Relaxed surfaces of LaBaSn2O6 (R32)

Miller indices refer to the conventional cell with roughly a = 5.9 Å, c = 14.3 Å. A slab's termination, or an adsorbate's site, needn't be the most stable one. Unless it was free, the lattice is the bulk crystal's, which may come from another functional.

A (0001) slab (6 Ba, 6 La, 36 O and 12 Sn atoms), relaxed in r2SCAN+rVV10 with the first 22 atoms held:
60
Lattice="5.9164 0 0 0 10.2475 0 0 0 30.1193" pbc="T T F"
Sn 0 3.416 12.673
Sn 2.958 8.54 12.673
Ba 2.958 1.708 13.869
O 5.609 1.708 13.869
O 1.633 4.004 13.869
O 4.591 4.536 13.869
Ba 0 6.832 13.869
O 2.651 6.832 13.869
O 4.591 9.128 13.869
O 1.633 9.66 13.869
Sn 0 0 15.065
Sn 2.958 5.124 15.065
O 4.163 0.378 16.256
O 1.205 1.329 16.256
La 0 3.416 16.256
O 3.507 3.416 16.256
O 1.205 5.502 16.256
O 4.163 6.453 16.256
O 0.549 8.54 16.256
La 2.958 8.54 16.256
Sn 2.958 1.708 17.446
Sn 0 6.832 17.446
Sn 0.047 0.036 8.098
Ba 0.016 3.671 9.083
Ba 2.979 8.267 9.122
O 1.639 0.404 9.368
O 4.767 1.136 9.365
O 2.602 3.383 9.394
O 4.519 5.812 9.382
O 1.613 6.207 9.406
O 5.599 8.685 9.353
Sn 2.976 1.67 10.301
Sn 5.91 6.869 10.346
La 2.965 5.062 11.049
O 3.424 0.019 11.546
La 5.913 0.035 11.475
O 4.272 2.875 11.527
O 0.401 5.088 11.54
O 4.225 7.397 11.532
O 1.271 2.105 11.591
O 1.232 8.12 11.565
O 4.464 8.03 18.442
O 4.692 2.302 18.522
O 5.604 5.128 18.606
Ba 0.009 10.212 18.62
O 2.67 0.019 18.7
O 1.657 2.804 18.701
O 1.544 7.464 18.729
Ba 2.952 5.168 18.847
Sn 5.898 3.374 19.91
Sn 2.992 8.579 19.948
La 2.953 1.834 20.712
La 0.036 6.67 20.788
O 4.154 3.657 20.854
O 1.096 4.689 20.917
O 3.704 6.972 20.887
O 0.565 1.604 20.955
O 1.165 8.916 21.016
O 4.211 10.011 20.956
Sn 0.002 10.233 22.179

A (0001) slab (3 Ba, 3 La, 18 O and 6 Sn atoms), relaxed in r2SCAN+rVV10 with the first 10 atoms held:
30
Lattice="5.9164 0 0 -2.9582 5.1238 0 0 0 28.9287" pbc="T T F"
Sn 0 3.416 12.673
O -0.307 1.708 13.869
Ba 2.958 1.708 13.869
O 1.633 4.004 13.869
O -1.326 4.536 13.869
Sn 0 0 15.065
O 4.163 0.378 16.256
O 1.205 1.329 16.256
La 0 3.416 16.256
O 3.507 3.416 16.256
Sn 0 0 7.966
Ba 0 3.416 9.244
O 1.539 0.524 9.284
O 4.693 1.071 9.284
O 2.643 3.529 9.284
Sn 2.958 1.708 10.26
La 0 0 11.495
O 1.231 2.158 11.476
O -1.705 2.979 11.476
O 0.474 5.111 11.476
Sn 2.958 1.708 17.461
O -1.223 2.306 18.35
O 1.573 2.912 18.35
O -0.35 5.03 18.35
Ba 0 0 18.877
Sn 0 3.416 19.811
O 0.742 1.811 20.747
O -1.761 3.576 20.747
O 1.019 4.861 20.747
La 2.958 1.708 21.03

A (10-11) slab (6 Ba, 6 La, 36 O and 12 Sn atoms), relaxed in r2SCAN+rVV10 with the first 22 atoms held:
60
Lattice="5.9164 0 0 0 10.1389 0 0 0 30.2727" pbc="T T F"
Sn 2.958 1.647 12.724
Sn 0 6.716 12.724
O 4.712 2.64 13.482
O 1.754 7.71 13.482
O 0.307 5.015 13.929
Ba 2.958 5.015 13.929
Ba 0 10.084 13.929
O 3.265 10.084 13.929
O 1.754 2.32 14.377
O 4.712 7.389 14.377
Sn 0 3.313 15.135
Sn 2.958 8.383 15.135
O 4.284 4.241 16.091
O 1.326 9.311 16.091
La 2.958 1.617 16.341
O 5.367 1.617 16.341
La 0 6.687 16.341
O 2.409 6.687 16.341
O 1.326 4.062 16.592
O 4.284 9.132 16.592
Sn 2.958 4.99 17.548
Sn 0 10.06 17.548
Sn 5.796 3.291 8.078
Ba 2.915 1.223 9.086
Ba 5.88 6.942 9.097
O 1.226 4.298 9.235
O 0.255 1.678 9.28
O 4.398 9.276 9.335
O 3.272 6.61 9.381
O 4.322 3.715 9.501
O 1.471 9.119 9.631
Sn 2.876 4.924 10.316
Sn 5.844 10.105 10.417
La 2.975 8.174 11.124
O 4.328 1.098 11.331
O 1.386 6.072 11.336
La 5.883 3.321 11.443
O 2.442 3.409 11.693
O 4.45 5.597 11.728
O 5.42 8.416 11.707
O 1.27 0.908 11.77
O 4.599 6 18.13
O 1.674 0.936 18.247
O 0.309 8.288 18.443
O 3.252 3.142 18.501
Ba 3.06 8.219 18.847
Ba 5.863 3.553 18.87
O 4.645 0.621 19.028
O 1.84 5.562 19.125
Sn 2.897 1.549 19.852
Sn 0.182 6.987 20.441
O 1.417 2.557 20.784
O 2.243 9.952 20.831
O 5.073 5.274 20.959
O 4.251 2.311 21.139
La 2.962 4.68 21.092
La 5.847 0.648 21.179
O 4.824 8.613 21.405
O 2.261 6.927 21.575
Sn 3.003 8.655 22.413
